Relaxed structures from a DFT study of these cases:
- H2 adsorbed on β-Si3N4(0001) with 6.0 OH and 6.0 NH per nm², carrying the product of O-H* + Ru(tmm)(CO)3 → O-Ru(CO)3(tmm·H)*
- the reaction Ru(CO)3(tmm·H)* + H2 → RuH(CO)3(tmm·H)* + H* (with that H on an atom that held the fragment) on β-Si3N4(0001) with 6.0 OH and 6.0 NH per nm², carrying the product of O-H* + Ru(tmm)(CO)3 → O-Ru(CO)3(tmm·H)*
- the reaction Ru(CO)3(tmm·H)* + H2 → Ru(CO)2(tmm·H)(H2)* + CO on β-Si3N4(0001) with 6.0 OH and 6.0 NH per nm², carrying the product of O-H* + Ru(tmm)(CO)3 → O-Ru(CO)3(tmm·H)*
- the reaction Ru(CO)3(tmm·H)* + H2 → RuH(CO)3* + tmm·H2 on β-Si3N4(0001) with 6.0 OH and 6.0 NH per nm², carrying the product of O-H* + Ru(tmm)(CO)3 → O-Ru(CO)3(tmm·H)*

They can include metastable forms and reference structures, such as a clean host or a free molecule. Learned potentials proposed many of the starting structures, and made any amorphous part.

A slab (C7H44N60O12RuSi45), relaxed in r2SCAN+rVV10 with the first 60 atoms held:
169
Lattice="13.1581 0 0 -6.5791 11.3953 0 0 0 27.5" pbc="T T F"
H 10.907 0.976 6
H 6.859 1.361 6
H 1.971 1.461 6
H 4.328 4.775 6
H 0.28 5.159 6
H 8.55 5.26 6
H -2.251 8.573 6
H 6.859 8.958 6
H 1.971 9.058 6
H 4.546 1.866 6.36
H -0.657 2.727 6.36
H 9.269 3.005 6.359
H -2.033 5.664 6.36
H 5.922 6.525 6.36
H 2.689 6.803 6.359
H 4.546 9.463 6.36
H -0.657 10.323 6.36
H -3.89 10.602 6.359
N 8.772 0 7.197
Si 10.487 0.212 7.197
Si 7.731 1.379 7.197
Si 1.52 2.207 7.197
N -0.203 2.392 7.197
N 4.609 2.426 7.197
N 8.752 2.779 7.197
N 2.193 3.798 7.197
Si 3.908 4.011 7.197
Si 1.152 5.177 7.197
Si 8.099 6.006 7.197
N -1.97 6.225 7.197
N 6.376 6.191 7.197
N 2.173 6.577 7.197
N -4.386 7.597 7.197
Si -2.672 7.809 7.197
Si 7.731 8.975 7.197
Si 1.52 9.804 7.197
N -0.203 9.989 7.197
N 4.609 10.023 7.197
N -4.406 10.375 7.197
N 4.386 0 8.649
N 10.985 1.02 8.649
N 1.97 1.372 8.649
N 6.783 1.406 8.649
Si 5.059 1.591 8.649
Si -1.152 2.42 8.649
Si 9.251 3.586 8.649
N -2.193 3.799 8.649
N 4.406 4.818 8.649
N 0.203 5.205 8.649
N 8.549 5.171 8.649
Si -1.52 5.389 8.649
Si 5.427 6.218 8.649
Si 2.672 7.384 8.649
N 4.386 7.597 8.649
N -2.173 8.617 8.649
N 1.97 8.969 8.649
N 6.782 9.003 8.649
Si 5.059 9.188 8.649
Si -1.152 10.017 8.649
Si -3.908 11.183 8.649
N 8.771 0.001 10.123
Si 10.493 0.196 10.095
Si 7.738 1.392 10.098
Si 1.513 2.21 10.118
N -0.215 2.392 10.102
N 4.613 2.412 10.095
N 8.764 2.791 10.099
N 2.195 3.804 10.119
Si 3.914 3.998 10.093
Si 1.162 5.19 10.093
Si 8.085 6.008 10.097
N -1.971 6.207 10.093
N 6.36 6.194 10.096
N 2.183 6.593 10.1
N -4.385 7.596 10.117
Si -2.667 7.797 10.099
Si 7.736 8.984 10.1
Si 1.5 9.807 10.098
N -0.224 9.995 10.101
N 4.613 10.003 10.099
N -4.401 10.392 10.106
N 10.999 0.988 11.547
N 6.795 1.435 11.55
N 4.424 4.795 11.54
N 0.212 5.232 11.537
N 8.52 5.173 11.549
Si -1.511 5.376 11.548
N 6.791 8.972 11.544
N 4.378 0.004 11.645
N 1.96 1.407 11.589
Si 5.07 1.583 11.555
Si -1.156 2.396 11.564
Si 9.245 3.602 11.561
Si 5.416 6.21 11.556
Si 2.659 7.409 11.562
N -2.168 8.592 11.554
N 1.935 8.977 11.552
Si 5.08 9.175 11.558
Si -1.179 10.008 11.562
Si -3.931 11.214 11.573
N 10.967 3.786 11.653
N 4.378 7.593 11.66
N -2.042 6.219 12.944
N -4.476 10.373 12.944
Si 10.463 0.208 13.004
Si 7.726 1.364 13.016
N -0.171 2.429 12.989
N 4.552 2.435 12.966
N 8.763 2.732 12.97
Si 3.893 4.023 12.998
Si 1.143 5.172 12.997
Si 8.119 6.027 13.012
N 6.412 6.226 12.968
N 2.167 6.548 12.972
Si -2.684 7.816 13.024
Si 7.733 8.976 13.017
Si 1.525 9.816 13.018
N -0.178 10.024 12.968
N 4.56 10.031 12.959
Si 1.546 2.21 13.097
N 2.192 3.828 13.143
N 8.764 0.002 13.154
N -4.385 7.61 13.151
H 4.022 1.822 13.591
H 9.539 2.629 13.625
H -0.481 3.188 13.596
H -2.514 5.599 13.602
H 2.94 6.446 13.63
H 6.111 6.952 13.618
H 4.123 9.408 13.637
H -0.49 10.732 13.632
H -4.401 10.948 13.783
H 11.845 1.434 14.126
H 5.97 1.962 14.141
H 5.322 5.202 14.146
H 8.453 4.236 14.223
H -0.614 5.747 14.167
H 1.854 8.036 14.246
H -1.226 8.933 14.18
O 10.95 1.079 14.292
O 6.721 1.359 14.307
O 4.415 4.872 14.291
O 0.132 5.131 14.285
O 8.63 5.187 14.317
O -2.109 8.561 14.345
O 6.773 8.947 14.343
O 2.035 8.987 14.329
H 6.061 9.604 14.289
O 2.062 1.449 14.42
H 4.224 0.092 14.985
H -3.537 10.234 15.437
C -2.809 10.943 15.813
C 2.21 4.07 16.072
C -0.085 2.458 16.234
O 2.394 5.187 16.189
H 4.717 10.665 16.184
O -1.187 2.738 16.317
H -2.018 10.354 16.288
Ru 1.811 2.211 16.42
H 4.991 10.046 16.494
H 4.769 1.882 16.574
C 3.217 0.44 16.865
H -5.17 10.699 16.992
C 3.889 1.645 17.161
C 1.947 0.148 17.408
H 3.898 2.049 18.166
C 1.574 2.775 18.169
H 1.714 0.371 18.442
O 1.417 3.138 19.243

A slab (C7H44N60O12RuSi45), relaxed in r2SCAN+rVV10 with the first 60 atoms held:
169
Lattice="13.1581 0 0 -6.5791 11.3953 0 0 0 27.5" pbc="T T F"
H 10.907 0.976 6
H 6.859 1.361 6
H 1.971 1.461 6
H 4.328 4.775 6
H 0.28 5.159 6
H 8.55 5.26 6
H -2.251 8.573 6
H 6.859 8.958 6
H 1.971 9.058 6
H 4.546 1.866 6.36
H -0.657 2.727 6.36
H 9.269 3.005 6.359
H -2.033 5.664 6.36
H 5.922 6.525 6.36
H 2.689 6.803 6.359
H 4.546 9.463 6.36
H -0.657 10.323 6.36
H -3.89 10.602 6.359
N 8.772 0 7.197
Si 10.487 0.212 7.197
Si 7.731 1.379 7.197
Si 1.52 2.207 7.197
N -0.203 2.392 7.197
N 4.609 2.426 7.197
N 8.752 2.779 7.197
N 2.193 3.798 7.197
Si 3.908 4.011 7.197
Si 1.152 5.177 7.197
Si 8.099 6.006 7.197
N -1.97 6.225 7.197
N 6.376 6.191 7.197
N 2.173 6.577 7.197
N -4.386 7.597 7.197
Si -2.672 7.809 7.197
Si 7.731 8.975 7.197
Si 1.52 9.804 7.197
N -0.203 9.989 7.197
N 4.609 10.023 7.197
N -4.406 10.375 7.197
N 4.386 0 8.649
N 10.985 1.02 8.649
N 1.97 1.372 8.649
N 6.783 1.406 8.649
Si 5.059 1.591 8.649
Si -1.152 2.42 8.649
Si 9.251 3.586 8.649
N -2.193 3.799 8.649
N 4.406 4.818 8.649
N 0.203 5.205 8.649
N 8.549 5.171 8.649
Si -1.52 5.389 8.649
Si 5.427 6.218 8.649
Si 2.672 7.384 8.649
N 4.386 7.597 8.649
N -2.173 8.617 8.649
N 1.97 8.969 8.649
N 6.782 9.003 8.649
Si 5.059 9.188 8.649
Si -1.152 10.017 8.649
Si -3.908 11.183 8.649
N 8.773 0.001 10.125
Si 10.494 0.198 10.099
Si 7.74 1.392 10.099
Si 1.511 2.213 10.102
N -0.217 2.398 10.1
N 4.618 2.414 10.096
N 8.77 2.79 10.1
N 2.194 3.804 10.117
Si 3.914 3.998 10.095
Si 1.159 5.19 10.097
Si 8.084 6.006 10.099
N -1.965 6.208 10.099
N 6.358 6.19 10.099
N 2.181 6.593 10.1
N -4.384 7.593 10.12
Si -2.665 7.798 10.102
Si 7.737 8.981 10.096
Si 1.501 9.807 10.099
N -0.223 9.994 10.102
N 4.611 10.003 10.098
N -4.397 10.384 10.097
N 4.418 4.792 11.547
N 0.218 5.228 11.549
N 6.787 8.974 11.538
N 4.385 0.008 11.643
N 11.006 0.988 11.553
N 1.961 1.394 11.552
N 6.802 1.435 11.553
Si 5.078 1.588 11.558
Si -1.155 2.403 11.565
Si 9.25 3.603 11.563
N 8.52 5.17 11.551
Si -1.505 5.39 11.563
Si 5.414 6.203 11.56
Si 2.657 7.405 11.562
N -2.168 8.596 11.556
N 1.937 8.976 11.553
Si 5.076 9.17 11.553
Si -1.175 10.009 11.566
Si -3.921 11.205 11.558
N -2.187 3.796 11.665
N 4.377 7.589 11.659
N -4.445 10.332 12.915
Si 10.475 0.21 13.015
Si 7.735 1.361 13.019
Si 1.554 2.195 13.044
N -0.164 2.421 12.988
N 4.565 2.438 12.973
N 8.773 2.728 12.97
Si 3.888 4.018 13.008
Si 1.153 5.161 13.01
Si 8.114 6.016 13.017
N -2.023 6.247 12.963
N 6.408 6.217 12.972
N 2.173 6.54 12.974
Si -2.695 7.836 13.031
Si 7.731 8.963 13.007
Si 1.527 9.818 13.02
N -0.174 10.026 12.971
N 4.56 10.02 12.966
N 2.19 3.805 13.146
N 8.776 0 13.159
N 8.764 7.597 13.155
H 4.044 1.809 13.591
H 9.545 2.635 13.629
H -0.45 3.192 13.594
H -2.487 5.626 13.626
H 2.952 6.438 13.625
H 6.106 6.938 13.626
H 4.068 9.398 13.607
H -0.493 10.723 13.644
H -4.278 10.87 13.761
H 11.869 1.454 14.1
H 5.985 1.948 14.171
H 8.45 4.228 14.233
H 5.27 5.204 14.218
H -0.567 5.751 14.234
H 1.865 8.03 14.23
H 5.983 9.56 14.152
O 10.99 1.07 14.305
O 2.118 1.329 14.27
O 6.742 1.35 14.315
O 4.354 4.888 14.31
O 0.169 5.119 14.318
O 8.63 5.178 14.321
H -1.291 8.966 14.272
O 2.05 8.98 14.321
O 6.75 8.979 14.319
O -2.197 8.632 14.361
H -2.907 11.083 15.331
H -5.853 11.254 15.915
H 4.569 1.007 16.103
H -5.155 10.905 16.085
C 3.791 0.259 16.255
Ru 1.844 1.318 16.317
C 0.128 2.313 16.301
O -0.809 2.936 16.455
H -3.285 8.967 16.587
C 2.883 2.844 16.676
O 3.518 3.741 16.964
C -2.466 10.774 17.4
C -3.266 9.512 17.534
H -4.307 9.719 17.81
H 5.674 0.593 18.149
C 1.721 1.052 18.171
H -2.853 8.859 18.302
C -1.492 11.084 18.264
H -1.25 10.436 19.097
O 1.656 0.897 19.3

A slab (C7H42N60O12RuSi45), relaxed in r2SCAN+rVV10 with the first 60 atoms held:
167
Lattice="13.1581 0 0 -6.5791 11.3953 0 0 0 27.5" pbc="T T F"
H 10.907 0.976 6
H 6.859 1.361 6
H 1.971 1.461 6
H 4.328 4.775 6
H 0.28 5.159 6
H 8.55 5.26 6
H -2.251 8.573 6
H 6.859 8.958 6
H 1.971 9.058 6
H 4.546 1.866 6.36
H -0.657 2.727 6.36
H 9.268 3.005 6.359
H -2.033 5.664 6.36
H 5.922 6.525 6.36
H 2.69 6.803 6.359
H 4.546 9.463 6.36
H -0.657 10.323 6.36
H -3.89 10.602 6.359
N 8.772 0 7.197
Si 10.487 0.212 7.197
Si 7.731 1.378 7.197
Si 1.52 2.207 7.197
N -0.203 2.392 7.197
N 4.609 2.426 7.197
N 8.752 2.779 7.197
N 2.193 3.798 7.197
Si 3.908 4.011 7.197
Si 1.152 5.177 7.197
Si 8.099 6.006 7.197
N -1.97 6.225 7.197
N 6.376 6.19 7.197
N 2.173 6.577 7.197
N -4.386 7.597 7.197
Si -2.672 7.809 7.197
Si 7.731 8.975 7.197
Si 1.52 9.804 7.197
N -0.203 9.989 7.197
N 4.609 10.023 7.197
N -4.406 10.375 7.197
N 4.386 0 8.649
N 10.985 1.02 8.649
N 1.97 1.372 8.649
N 6.782 1.406 8.649
Si 5.059 1.591 8.649
Si -1.152 2.42 8.649
Si 9.251 3.586 8.649
N -2.193 3.798 8.649
N 4.406 4.818 8.649
N 0.203 5.205 8.649
N 8.549 5.171 8.649
Si -1.52 5.39 8.649
Si 5.427 6.218 8.649
Si 2.672 7.384 8.649
N 4.386 7.597 8.649
N -2.173 8.617 8.649
N 1.97 8.969 8.649
N 6.782 9.003 8.649
Si 5.059 9.188 8.649
Si -1.152 10.017 8.649
Si -3.908 11.183 8.649
N 8.772 0 10.124
Si 10.494 0.198 10.099
Si 7.74 1.391 10.098
Si 1.509 2.212 10.1
N -0.219 2.397 10.101
N 4.615 2.412 10.097
N 8.77 2.789 10.099
N 2.194 3.803 10.117
Si 3.913 3.998 10.096
Si 1.16 5.191 10.096
Si 8.084 6.006 10.1
N -1.967 6.206 10.099
N 6.358 6.191 10.1
N 2.183 6.592 10.101
N -4.384 7.594 10.12
Si -2.664 7.797 10.102
Si 7.739 8.982 10.097
Si 1.501 9.806 10.1
N -0.224 9.995 10.103
N 4.612 10.004 10.1
N -4.399 10.387 10.095
N 1.955 1.389 11.549
N 4.415 4.793 11.549
N 0.218 5.228 11.547
N 6.791 8.986 11.54
N 11.002 0.99 11.553
N 6.801 1.433 11.551
Si 5.077 1.585 11.557
Si -1.158 2.401 11.566
Si 9.249 3.601 11.562
N 8.52 5.167 11.55
Si -1.504 5.388 11.563
Si 5.414 6.204 11.563
Si 2.661 7.406 11.563
N -2.162 8.589 11.556
N 1.939 8.976 11.554
Si 5.078 9.176 11.559
Si -1.173 10.004 11.569
Si -3.922 11.202 11.558
N 4.382 0.005 11.653
N -2.187 3.795 11.665
N 4.38 7.593 11.663
N -4.433 10.311 12.908
Si 10.473 0.215 13.019
Si 7.733 1.36 13.017
Si 1.549 2.196 13.033
N -0.164 2.416 12.987
N 4.566 2.441 12.969
N 8.769 2.727 12.968
Si 3.885 4.019 13.009
Si 1.153 5.16 13.008
Si 8.112 6.006 13.02
N -2.019 6.241 12.967
N 6.406 6.207 12.975
N 2.175 6.536 12.971
Si -2.696 7.827 13.029
Si 7.731 8.949 13.008
Si 1.529 9.816 13.022
N -0.172 10.021 12.973
N 4.565 10.031 12.967
N 2.188 3.801 13.139
N 8.773 0.001 13.16
N 8.765 7.584 13.153
H 4.048 1.811 13.585
H 9.542 2.633 13.627
H -0.452 3.179 13.6
H -2.487 5.62 13.626
H 2.948 6.441 13.63
H 6.105 6.924 13.634
H 4.097 9.408 13.625
H -0.491 10.713 13.651
H -3.976 10.612 13.758
H 11.863 1.44 14.14
H 5.989 1.97 14.166
H 8.448 4.218 14.236
H -0.569 5.75 14.226
H 1.862 8.032 14.242
H 6.029 9.573 14.221
O 10.969 1.083 14.311
O 2.116 1.341 14.277
O 6.736 1.359 14.311
O 4.339 4.875 14.326
O 0.169 5.121 14.314
H 5.257 5.186 14.257
O 8.63 5.168 14.322
O 6.76 8.941 14.325
H -1.311 8.967 14.294
O 2.053 8.981 14.324
O -2.219 8.634 14.36
H 4.268 0.378 15.225
H -3.564 10.572 15.648
C -2.922 11.377 16.039
Ru 2.061 1.391 16.274
C 0.408 2.535 16.367
O -0.494 3.173 16.626
H 6.108 0.792 16.842
C 3.241 2.636 16.892
C -2.097 10.869 17.157
O 4.004 3.399 17.27
H -2.703 8.829 17.252
C -0.893 11.382 17.433
C -2.657 9.7 17.913
C 1.829 0.929 18.076
H -0.294 10.997 18.249
H -3.68 9.881 18.254
H -2.047 9.449 18.78
O 1.667 0.659 19.175

A slab (C7H44N60O12RuSi45), relaxed in r2SCAN+rVV10 with the first 60 atoms held:
169
Lattice="13.1581 0 0 -6.5791 11.3953 0 0 0 27.5" pbc="T T F"
H 10.907 0.976 6
H 6.859 1.361 6
H 1.971 1.461 6
H 4.328 4.775 6
H 0.28 5.159 6
H 8.55 5.26 6
H -2.251 8.573 6
H 6.859 8.958 6
H 1.971 9.058 6
H 4.546 1.866 6.36
H -0.657 2.727 6.36
H 9.268 3.005 6.359
H -2.033 5.664 6.36
H 5.922 6.525 6.36
H 2.69 6.803 6.359
H 4.546 9.463 6.36
H -0.657 10.323 6.36
H -3.89 10.602 6.359
N 8.772 0 7.197
Si 10.487 0.212 7.197
Si 7.731 1.378 7.197
Si 1.52 2.207 7.197
N -0.203 2.392 7.197
N 4.609 2.426 7.197
N 8.752 2.779 7.197
N 2.193 3.798 7.197
Si 3.908 4.011 7.197
Si 1.152 5.177 7.197
Si 8.099 6.006 7.197
N -1.97 6.225 7.197
N 6.376 6.19 7.197
N 2.173 6.577 7.197
N -4.386 7.597 7.197
Si -2.672 7.809 7.197
Si 7.731 8.975 7.197
Si 1.52 9.804 7.197
N -0.203 9.989 7.197
N 4.609 10.023 7.197
N -4.406 10.375 7.197
N 4.386 0 8.649
N 10.985 1.02 8.649
N 1.97 1.372 8.649
N 6.782 1.406 8.649
Si 5.059 1.591 8.649
Si -1.152 2.42 8.649
Si 9.251 3.586 8.649
N -2.193 3.798 8.649
N 4.406 4.818 8.649
N 0.203 5.205 8.649
N 8.549 5.171 8.649
Si -1.52 5.39 8.649
Si 5.427 6.218 8.649
Si 2.672 7.384 8.649
N 4.386 7.597 8.649
N -2.173 8.617 8.649
N 1.97 8.969 8.649
N 6.782 9.003 8.649
Si 5.059 9.188 8.649
Si -1.152 10.017 8.649
Si -3.908 11.183 8.649
Si 10.488 0.201 10.097
Si 7.74 1.386 10.097
Si 1.507 2.21 10.094
N -0.219 2.394 10.098
N 4.618 2.413 10.098
N 8.758 2.792 10.099
N 2.192 3.799 10.124
Si 3.913 4 10.099
Si 1.158 5.19 10.102
Si 8.082 6.009 10.098
N -1.965 6.206 10.102
N 6.356 6.2 10.101
N 2.188 6.587 10.099
N -4.388 7.598 10.119
Si -2.666 7.794 10.098
Si 7.739 8.989 10.1
Si 1.505 9.803 10.097
N -0.22 9.989 10.1
N 4.616 10.01 10.103
N -4.39 10.387 10.101
N 2.192 11.391 10.11
N 10.974 1.009 11.549
N 1.973 1.382 11.539
N 6.802 1.411 11.548
N 4.406 4.807 11.546
N -2.169 8.593 11.55
N 1.942 8.965 11.545
Si 5.086 1.591 11.56
Si -1.167 2.409 11.56
Si 9.233 3.607 11.564
N 0.219 5.223 11.554
N 8.516 5.179 11.55
Si -1.502 5.38 11.568
Si 5.412 6.21 11.564
Si 2.664 7.395 11.566
N 6.802 9.039 11.555
Si 5.08 9.193 11.57
Si -1.161 9.997 11.564
Si -3.897 11.203 11.556
N 4.397 -0.001 11.662
N 10.952 3.797 11.658
N 4.386 7.606 11.669
N -0.143 2.412 12.913
N 4.591 2.468 12.939
Si 10.462 0.23 13.002
Si 7.726 1.351 13.015
Si 1.532 2.233 12.983
N 8.732 2.741 12.974
Si 3.901 4.024 13.015
Si 1.138 5.146 13.032
Si 8.114 6.026 13.015
N -2.014 6.243 12.97
N 6.41 6.225 12.969
N 2.175 6.52 12.966
Si -2.687 7.817 13.017
Si 7.731 8.967 13.023
Si 1.534 9.804 13.008
N -0.169 9.997 12.974
N 4.574 10.053 12.985
N -4.391 10.35 12.985
N -4.387 7.608 13.139
N 2.19 11.382 13.107
N 2.203 3.794 13.174
H 9.501 2.661 13.637
H -2.458 5.622 13.646
H 2.935 6.441 13.641
H 6.101 6.932 13.636
H 4.087 9.426 13.626
H -3.602 10.209 13.621
H -0.473 10.705 13.642
H 4.328 1.862 13.711
H -0.61 2.654 13.778
H 1.883 0.334 14.019
O 10.928 1.182 14.253
O 1.982 1.292 14.267
H 8.435 4.254 14.257
O 4.356 4.882 14.329
O 0.184 5.137 14.349
H 5.274 5.19 14.263
O 8.637 5.201 14.322
H -0.539 5.779 14.29
H 1.873 8.047 14.282
O -2.244 8.691 14.322
O 6.751 8.929 14.324
H -1.323 8.991 14.269
O 2.077 8.994 14.319
H 6.027 9.571 14.251
O 6.819 1.214 14.359
H 6.221 1.911 14.648
H 10.845 0.849 15.152
H 4.282 0.758 15.339
H 4.365 2.521 15.705
C 4.187 1.524 16.119
H -4.305 11.203 16.42
Ru 2.016 1.426 16.469
C 0.151 1.023 16.64
C 2.005 3.408 16.569
H -0.773 10.676 16.711
O 12.222 0.689 16.809
O 2.087 4.526 16.765
C 5.14 1.247 17.218
H 5.632 3.269 17.6
C -1.226 11.199 17.561
H -2.176 10.697 17.762
C 5.785 2.227 17.863
C 2.301 1.238 18.278
H -0.572 11.079 18.423
H 6.46 2.016 18.682
O 2.499 1.091 19.395

A slab (C7H44N60O12RuSi45), relaxed in r2SCAN+rVV10 with the first 60 atoms held:
169
Lattice="13.1581 0 0 -6.5791 11.3953 0 0 0 27.5" pbc="T T F"
H 10.907 0.976 6
H 6.859 1.361 6
H 1.971 1.461 6
H 4.328 4.775 6
H 0.28 5.159 6
H 8.55 5.26 6
H -2.251 8.573 6
H 6.859 8.958 6
H 1.971 9.058 6
H 4.546 1.866 6.36
H -0.657 2.727 6.36
H 9.269 3.005 6.359
H -2.033 5.664 6.36
H 5.922 6.525 6.36
H 2.689 6.803 6.359
H 4.546 9.463 6.36
H -0.657 10.323 6.36
H -3.89 10.602 6.359
N 8.772 0 7.197
Si 10.487 0.212 7.197
Si 7.731 1.379 7.197
Si 1.52 2.207 7.197
N -0.203 2.392 7.197
N 4.609 2.426 7.197
N 8.752 2.779 7.197
N 2.193 3.798 7.197
Si 3.908 4.011 7.197
Si 1.152 5.177 7.197
Si 8.099 6.006 7.197
N -1.97 6.225 7.197
N 6.376 6.191 7.197
N 2.173 6.577 7.197
N -4.386 7.597 7.197
Si -2.672 7.809 7.197
Si 7.731 8.975 7.197
Si 1.52 9.804 7.197
N -0.203 9.989 7.197
N 4.609 10.023 7.197
N -4.406 10.375 7.197
N 4.386 0 8.649
N 10.985 1.02 8.649
N 1.97 1.372 8.649
N 6.783 1.406 8.649
Si 5.059 1.591 8.649
Si -1.152 2.42 8.649
Si 9.251 3.586 8.649
N -2.193 3.799 8.649
N 4.406 4.818 8.649
N 0.203 5.205 8.649
N 8.549 5.171 8.649
Si -1.52 5.389 8.649
Si 5.427 6.218 8.649
Si 2.672 7.384 8.649
N 4.386 7.597 8.649
N -2.173 8.617 8.649
N 1.97 8.969 8.649
N 6.782 9.003 8.649
Si 5.059 9.188 8.649
Si -1.152 10.017 8.649
Si -3.908 11.183 8.649
N 8.771 0.001 10.123
Si 10.493 0.196 10.096
Si 7.738 1.392 10.098
Si 1.514 2.21 10.118
N -0.215 2.392 10.102
N 4.613 2.411 10.095
N 8.764 2.791 10.099
N 2.195 3.804 10.119
Si 3.914 3.998 10.093
Si 1.162 5.19 10.093
Si 8.085 6.008 10.096
N -1.971 6.207 10.093
N 6.36 6.194 10.096
N 2.183 6.593 10.1
N -4.385 7.596 10.117
Si -2.667 7.797 10.099
Si 7.736 8.984 10.1
Si 1.5 9.808 10.098
N -0.224 9.995 10.101
N 4.613 10.003 10.099
N -4.402 10.392 10.107
N 11 0.987 11.547
N 6.795 1.435 11.55
N 4.424 4.795 11.54
N 0.212 5.232 11.537
N 8.521 5.173 11.549
Si -1.511 5.376 11.548
N 6.79 8.972 11.543
N 4.377 0.004 11.646
N 1.961 1.408 11.59
Si 5.069 1.583 11.555
Si -1.155 2.396 11.565
Si 9.245 3.602 11.561
Si 5.417 6.21 11.556
Si 2.659 7.409 11.562
N -2.168 8.592 11.554
N 1.935 8.977 11.552
Si 5.08 9.174 11.558
Si -1.179 10.008 11.562
Si -3.932 11.214 11.574
N 10.967 3.786 11.654
N 4.378 7.592 11.66
N -2.042 6.219 12.945
N -4.48 10.373 12.945
Si 10.463 0.208 13.005
Si 7.726 1.364 13.016
N -0.17 2.428 12.989
N 4.553 2.436 12.966
N 8.763 2.732 12.97
Si 3.894 4.024 12.997
Si 1.142 5.173 12.996
Si 8.119 6.027 13.012
N 6.413 6.226 12.967
N 2.166 6.549 12.973
Si -2.684 7.816 13.024
Si 7.731 8.975 13.017
Si 1.525 9.817 13.018
N -0.178 10.024 12.968
N 4.559 10.028 12.961
Si 1.548 2.212 13.097
N 2.193 3.831 13.142
N 8.764 0.002 13.154
N -4.385 7.61 13.15
H 4.022 1.824 13.591
H 9.539 2.629 13.625
H -0.48 3.187 13.597
H -2.515 5.599 13.602
H 2.94 6.446 13.63
H 6.113 6.953 13.617
H 4.109 9.406 13.631
H -0.49 10.732 13.632
H -4.4 10.945 13.785
H 11.847 1.433 14.127
H 5.969 1.962 14.14
H 5.323 5.203 14.144
H 8.453 4.235 14.222
H -0.617 5.746 14.164
H 1.856 8.037 14.245
H -1.227 8.934 14.18
O 10.951 1.078 14.293
O 6.721 1.359 14.306
O 4.417 4.873 14.29
O 0.131 5.131 14.284
O 8.631 5.186 14.316
O -2.11 8.562 14.345
O 6.766 8.939 14.339
O 2.037 8.987 14.328
H 6.041 9.581 14.275
O 2.068 1.455 14.42
H 4.218 0.086 14.977
H -3.54 10.233 15.446
C -2.808 10.943 15.812
C 2.212 4.077 16.062
C -0.078 2.457 16.237
O 2.393 5.196 16.173
H 4.784 10.695 16.196
O -1.182 2.729 16.324
H -2.014 10.357 16.284
Ru 1.819 2.218 16.419
H 5.058 10.078 16.51
H 4.779 1.887 16.551
C 3.227 0.448 16.862
H -5.161 10.711 17.008
C 3.902 1.655 17.146
C 1.961 0.161 17.417
H 3.92 2.064 18.149
C 1.588 2.787 18.167
H 1.737 0.389 18.451
O 1.431 3.15 19.241
